Relaxed structures from a DFT study of SiCl adsorbed on Si-terminated tetragonal MoSi2(112) precovered with 12.1 O per nm²

They can include metastable forms and reference structures, such as a clean host or a free molecule. Learned potentials proposed many of the starting structures, and made any amorphous part.

A slab (ClMo24O15Si61), relaxed in rev-vdW-DF2 with the first 48 atoms held:
101
Lattice="12.8556 0 0 -3.222 9.6417 0 0 0 25" pbc="T T F"
Si 3.178 3.18 6
Si 9.606 3.18 6
Si -0.039 6.394 6
Si 6.389 6.394 6
Si 3.172 9.608 6
Si 9.6 9.608 6
Si 5.609 2.397 6.673
Si 12.036 2.397 6.673
Si 2.392 5.611 6.673
Si 8.82 5.611 6.673
Si -0.825 8.825 6.673
Si 5.603 8.825 6.673
Mo 1.581 1.583 7.321
Mo 8.009 1.583 7.321
Mo 4.793 4.797 7.321
Mo 11.22 4.797 7.321
Mo 1.576 8.011 7.321
Mo 8.004 8.011 7.321
Si 3.982 0.769 7.968
Si 10.41 0.769 7.968
Si 0.765 3.983 7.968
Si 7.193 3.983 7.968
Si 3.977 7.197 7.968
Si 10.404 7.197 7.968
Si 3.196 3.199 8.641
Si 9.624 3.199 8.641
Si -0.02 6.413 8.641
Si 6.407 6.413 8.641
Si 3.191 9.627 8.641
Si 9.619 9.627 8.641
Mo 5.597 2.385 9.289
Mo 12.024 2.385 9.289
Mo 2.38 5.599 9.289
Mo 8.808 5.599 9.289
Mo -0.836 8.813 9.289
Mo 5.591 8.813 9.289
Si 1.57 1.571 9.937
Si 7.997 1.571 9.937
Si 4.781 4.785 9.937
Si 11.209 4.785 9.937
Si 1.564 7.999 9.937
Si 7.992 7.999 9.937
Si 4 0.787 10.609
Si 10.428 0.787 10.609
Si 0.784 4.001 10.609
Si 7.212 4.001 10.609
Si 3.995 7.215 10.609
Si 10.423 7.215 10.609
Mo 3.189 3.187 11.194
Mo 9.607 3.192 11.193
Mo -0.015 6.408 11.168
Mo 6.396 6.42 11.212
Mo 3.184 9.623 11.232
Mo 9.613 9.637 11.293
Si 5.588 2.406 12.021
Si 11.95 2.455 12.005
Si 2.411 5.568 11.982
Si 8.83 5.581 11.989
Si -0.738 8.733 11.969
Si 5.554 8.816 12.026
Si 8.072 1.669 12.546
Si -1.534 4.877 12.505
Si 4.861 4.9 12.536
Si 1.643 8.067 12.516
Si 1.655 1.714 12.563
Si 8.031 7.984 12.624
Mo 0.814 4.017 13.126
Mo 7.183 4.036 13.116
Mo -2.379 7.163 13.136
Mo 3.972 0.781 13.189
Mo 10.38 0.779 13.237
Mo 3.934 7.228 13.202
Si 9.558 9.515 13.694
Si 5.981 0.474 14.483
Si 2.258 5.77 14.579
Si -0.551 8.952 14.637
O 12.153 1.028 14.692
Si 5.652 8.795 14.721
O 3.891 8.91 14.711
O 3.956 2.609 14.819
O 9.037 4.025 14.766
O 0.539 5.534 14.783
O -2.258 8.799 14.784
O 5.624 7.086 14.898
Si -0.066 2.6 14.989
Si 9.953 2.627 14.969
Si 5.612 3.184 14.957
Si 2.417 3.303 15.032
Si 6.564 5.64 15.021
Si 9.43 5.709 15.019
Si -0.888 6.4 15.04
O 6.295 1.723 15.535
O 11.382 3.145 15.68
O 7.989 6.161 15.736
O -0.16 7.765 15.719
O 2.806 4.745 15.787
O 1.309 2.42 15.958
O 5.756 4.5 15.992
O 10.771 5.798 16.046
Si 9.316 0.77 16.419
Cl 11.041 0.191 17.447

A slab (Mo24O15Si60), relaxed in rev-vdW-DF2 with the first 48 atoms held:
99
Lattice="12.8556 0 0 -3.222 9.6417 0 0 0 25" pbc="T T F"
Si 3.178 3.18 6
Si 9.606 3.18 6
Si -0.039 6.394 6
Si 6.389 6.394 6
Si 3.172 9.608 6
Si 9.6 9.608 6
Si 5.609 2.397 6.673
Si 12.036 2.397 6.673
Si 2.392 5.611 6.673
Si 8.82 5.611 6.673
Si -0.825 8.825 6.673
Si 5.603 8.825 6.673
Mo 1.581 1.583 7.321
Mo 8.009 1.583 7.321
Mo 4.793 4.797 7.321
Mo 11.22 4.797 7.321
Mo 1.576 8.011 7.321
Mo 8.004 8.011 7.321
Si 3.982 0.769 7.968
Si 10.41 0.769 7.968
Si 0.765 3.983 7.968
Si 7.193 3.983 7.968
Si 3.977 7.197 7.968
Si 10.404 7.197 7.968
Si 3.196 3.199 8.641
Si 9.624 3.199 8.641
Si -0.02 6.413 8.641
Si 6.407 6.413 8.641
Si 3.191 9.627 8.641
Si 9.619 9.627 8.641
Mo 5.597 2.385 9.289
Mo 12.024 2.385 9.289
Mo 2.38 5.599 9.289
Mo 8.808 5.599 9.289
Mo -0.836 8.813 9.289
Mo 5.591 8.813 9.289
Si 1.57 1.571 9.937
Si 7.997 1.571 9.937
Si 4.781 4.785 9.937
Si 11.209 4.785 9.937
Si 1.564 7.999 9.937
Si 7.992 7.999 9.937
Si 4 0.787 10.609
Si 10.428 0.787 10.609
Si 0.784 4.001 10.609
Si 7.212 4.001 10.609
Si 3.995 7.215 10.609
Si 10.423 7.215 10.609
Mo 3.185 3.186 11.196
Mo 9.614 3.187 11.207
Mo -0.014 6.404 11.172
Mo 6.393 6.422 11.21
Mo 3.179 9.619 11.233
Mo 9.611 9.639 11.302
Si 5.578 2.407 12.021
Si 11.969 2.44 11.994
Si 2.403 5.561 11.98
Si 8.823 5.576 11.998
Si -0.732 8.734 11.971
Si 5.534 8.818 11.955
Si 8.041 1.665 12.529
Si -1.542 4.875 12.497
Si 4.853 4.902 12.533
Si 1.65 8.064 12.525
Si 1.674 1.696 12.574
Si 8.05 7.977 12.593
Mo 0.809 3.997 13.131
Mo 7.173 4.034 13.112
Mo -2.384 7.174 13.14
Mo 3.996 0.773 13.203
Mo 10.353 0.763 13.243
Mo 3.932 7.232 13.23
Si 9.575 9.519 13.705
Si 6.027 0.487 14.528
Si 5.683 8.738 14.457
Si 10.016 2.768 14.609
Si 2.245 5.75 14.577
Si -0.521 8.945 14.644
O 12.113 0.966 14.748
O 8.997 4.069 14.735
O 3.945 2.6 14.83
O 0.525 5.512 14.781
O -2.225 8.813 14.789
O 3.976 8.956 14.806
O 5.611 7.075 14.885
Si -0.089 2.553 14.976
Si 5.603 3.184 14.967
Si 2.4 3.285 15.04
Si 6.556 5.633 15.015
Si 9.41 5.764 15.021
Si -0.895 6.39 15.037
O 6.29 1.745 15.575
O 11.311 3.133 15.588
O 7.967 6.176 15.749
O -0.148 7.744 15.718
O 2.787 4.73 15.793
O 1.273 2.409 15.966
O 5.741 4.509 15.992
O 10.758 5.798 16.045
